Relaxed surfaces of KZn4As2P (P4/mmm)

Miller indices refer to the conventional cell with roughly a = 4.2 Å, c = 10.1 Å. A slab's termination, or an adsorbate's site, needn't be the most stable one. Unless it was free, the lattice is the bulk crystal's, which may come from another functional.

A (100) slab (6 As, 3 K, 3 P and 12 Zn atoms), relaxed in r2SCAN+rVV10:
24
Lattice="4.0642 0 0 0 9.9748 0 0 0 27.7527" pbc="T T F"
As 2.032 8.211 7.637
Zn 0 7.011 7.987
K 0 0.245 9.62
P 0 5.256 9.744
Zn 2.032 7.273 9.816
Zn 2.032 4.162 10.141
As 2.032 2.172 11.621
Zn 0 3.536 11.847
Zn 0 6.653 11.788
As 2.032 8.103 12.064
Zn 2.032 3.443 13.824
K 0 0 13.876
P 0 4.987 13.876
Zn 2.032 6.532 13.928
As 2.032 1.872 15.689
Zn 0 6.438 15.906
Zn 0 3.322 15.965
As 2.032 7.803 16.132
Zn 2.032 5.812 17.612
Zn 2.032 2.702 17.936
P 0 4.719 18.008
K 0 9.73 18.133
Zn 0 2.964 19.766
As 2.032 1.764 20.115

A (100) slab (10 As, 5 K, 5 P and 20 Zn atoms), relaxed in r2SCAN+rVV10 with the first 12 atoms held:
40
Lattice="4.0642 0 0 0 9.9748 0 0 0 35.8812" pbc="T T F"
As 2.032 2.02 15.908
Zn 0 3.428 15.908
Zn 0 6.547 15.908
As 2.032 7.955 15.908
K 0 0 17.941
Zn 2.032 3.428 17.941
P 0 4.987 17.941
Zn 2.032 6.547 17.941
As 2.032 2.02 19.973
Zn 0 3.428 19.973
Zn 0 6.547 19.973
As 2.032 7.955 19.973
As 2.032 8.134 7.58
Zn 0 6.938 7.976
K 0 0.207 9.603
P 0 5.212 9.767
Zn 2.032 7.289 9.788
Zn 2.032 4.136 10.182
As 2.032 2.131 11.661
Zn 0 6.666 11.757
Zn 0 3.513 11.885
As 2.032 8.098 12.034
K 0 0.073 13.884
Zn 2.032 3.382 13.858
P 0 4.979 13.89
Zn 2.032 6.491 13.891
Zn 2.032 3.484 21.99
P 0 4.995 21.992
Zn 2.032 6.593 22.024
K 0 9.902 21.997
As 2.032 1.877 23.847
Zn 0 6.462 23.996
Zn 0 3.309 24.125
As 2.032 7.844 24.22
Zn 2.032 5.838 25.7
Zn 2.032 2.686 26.093
P 0 4.763 26.114
K 0 9.768 26.278
Zn 0 3.037 27.905
As 2.032 1.841 28.302
